Relaxed structures: R32 Ni3Se2(10-11) on I-4 Ni3P(110)

3 cells of Ni3Se2(10-11) on 2 of Ni3P(110), with [1-10-1] along [001]; the film is strained by +3.1% and −0.6% in the plane and −1.0% along its normal. The learned potential PET-MAD placed the film on the substrate, for up to three pairs of terminations. DFT then relaxed up to 6 Å on each side of the interface, with the rest of the substrate held and the rest of the film rigid, and the same atoms of each slab alone.

The interface (75 Ni, 16 P and 18 Se atoms), relaxed in r2SCAN+rVV10:
109
Lattice="4.317 0 0 0 12.5079 0 0 0 38.4" pbc="T T F"
Ni 3.353 5.364 7.638
Ni 1.195 11.618 7.638
Ni 0.021 2.955 7.682
Ni 2.179 9.209 7.682
P 1.187 4.735 7.809
P 3.345 10.989 7.809
Ni 3.261 0.662 7.918
Ni 1.103 6.916 7.918
P 1.118 1.201 8.232
P 3.276 7.455 8.232
Ni 2.256 3.033 8.713
Ni 0.097 9.287 8.713
Ni 2.167 5.586 9.706
Ni 0.008 11.839 9.706
Ni 4.301 4.324 9.765
Ni 2.142 10.578 9.765
Ni 4.306 1.933 10.069
Ni 2.148 8.187 10.069
Ni 2.145 0.707 10.197
Ni 4.303 6.961 10.197
Ni 2.201 3.341 11.098
Ni 0.042 9.594 11.098
P 0.994 5.221 11.43
P 3.153 11.475 11.43
P 1.157 1.642 11.96
Ni 3.159 5.622 12.007
P 3.316 7.896 11.96
Ni 1 11.876 12.007
Ni 4.296 3.453 12.326
Ni 2.137 9.707 12.326
Ni 3.338 1.045 12.384
Ni 1.18 7.299 12.384
Ni 2.169 2.807 13.71
Ni 1.208 5.211 13.677
Ni 4.301 9.099 13.689
Ni 3.312 11.485 13.713
Ni 1.003 0.661 14.08
P 3.344 4.622 14.076
Ni 3.148 6.929 14.052
P 1.144 10.909 14.136
P 1.001 7.333 14.617
P 3.175 1.064 14.693
Ni 0.076 2.93 14.972
Ni 2.189 9.206 14.953
Ni 0.031 5.589 15.812
Ni 2.161 4.328 15.931
Ni 2.164 11.859 15.917
Ni 4.264 10.609 16.011
Ni 4.198 8.237 16.241
Ni 2.185 1.974 16.409
Ni 2.129 6.937 16.404
Ni 0.084 0.729 16.464
Ni 0.139 3.483 17.302
Ni 2.114 9.602 17.321
P 3.198 5.263 17.65
P 0.993 11.409 17.801
P 0.99 7.862 18.061
P 3.508 1.755 18.22
Ni 3.214 12.019 18.287
Ni 1.008 5.69 18.354
Ni 2.24 3.474 18.493
Ni 3.152 7.231 18.569
Ni 4.196 9.655 18.631
Ni 1.245 0.999 18.653
Ni 0.101 3.033 19.894
Ni 0.592 7.688 20.256
Se 2.714 8.768 20.379
Ni 0.289 11.549 20.378
Se 2.397 0.058 20.48
Se 1.955 4.456 20.501
Ni 2.397 2.268 21.177
Ni 2.63 6.556 21.201
Ni 2.533 10.643 21.624
Ni 3.572 4.394 22.218
Se 0.277 2.298 22.311
Se 0.411 6.496 22.365
Ni 3.588 0.241 22.453
Ni 3.676 8.556 22.45
Se 0.402 10.626 22.57
Ni 0.32 3.411 24.433
Se 2.49 4.457 24.399
Se 2.443 0.327 24.473
Ni 0.344 7.552 24.491
Se 2.475 8.618 24.458
Ni 0.323 11.793 24.541
Ni 2.499 2.39 25.518
Ni 2.499 6.559 25.518
Ni 2.499 10.729 25.518
Ni 3.563 0.295 26.546
Ni 3.563 4.465 26.546
Ni 3.563 8.634 26.546
Se 0.36 2.349 26.556
Se 0.36 6.518 26.556
Se 0.36 10.687 26.556
Se 2.417 0.397 28.572
Ni 0.318 3.424 28.596
Se 2.417 4.567 28.572
Ni 0.318 7.593 28.596
Se 2.417 8.736 28.572
Ni 0.318 11.762 28.596
Ni 2.465 2.512 29.681
Ni 2.465 6.682 29.681
Ni 2.465 10.851 29.681
Ni 3.671 0.489 30.495
Ni 3.671 4.658 30.495
Ni 3.671 8.828 30.495
Se 0.296 2.556 30.799
Se 0.296 6.725 30.799
Se 0.296 10.895 30.799

The strained slab of R32 Ni3Se2(10-11) alone (27 Ni and 18 Se atoms), relaxed in r2SCAN+rVV10:
45
Lattice="4.317 0 0 0 12.5079 0 0 0 24" pbc="T T F"
Se 2.685 0.219 6.716
Se 2.685 4.389 6.716
Se 2.685 8.558 6.716
Ni 0.539 3.472 7.002
Ni 0.539 7.642 7.002
Ni 0.539 11.811 7.002
Ni 2.637 2.321 7.843
Ni 2.637 6.49 7.843
Ni 2.637 10.66 7.843
Ni 3.627 0.234 8.913
Se 0.468 2.268 8.935
Ni 3.627 4.403 8.913
Se 0.468 6.437 8.935
Ni 3.627 8.572 8.913
Se 0.468 10.607 8.935
Se 2.504 0.28 10.945
Se 2.504 4.449 10.945
Se 2.504 8.618 10.945
Ni 0.365 3.394 10.982
Ni 0.365 7.563 10.982
Ni 0.365 11.732 10.982
Ni 2.539 2.368 12.016
Ni 2.539 6.537 12.016
Ni 2.539 10.707 12.016
Ni 3.603 0.273 13.044
Ni 3.603 4.443 13.044
Ni 3.603 8.612 13.044
Se 0.4 2.327 13.054
Se 0.4 6.496 13.054
Se 0.4 10.665 13.054
Se 2.456 0.376 15.07
Ni 0.357 3.402 15.094
Se 2.456 4.545 15.07
Ni 0.357 7.571 15.094
Se 2.456 8.714 15.07
Ni 0.357 11.74 15.094
Ni 2.505 2.49 16.18
Ni 2.505 6.66 16.18
Ni 2.505 10.829 16.18
Ni 3.711 0.467 16.993
Ni 3.711 4.637 16.993
Ni 3.711 8.806 16.993
Se 0.335 2.534 17.297
Se 0.335 6.703 17.297
Se 0.335 10.873 17.297
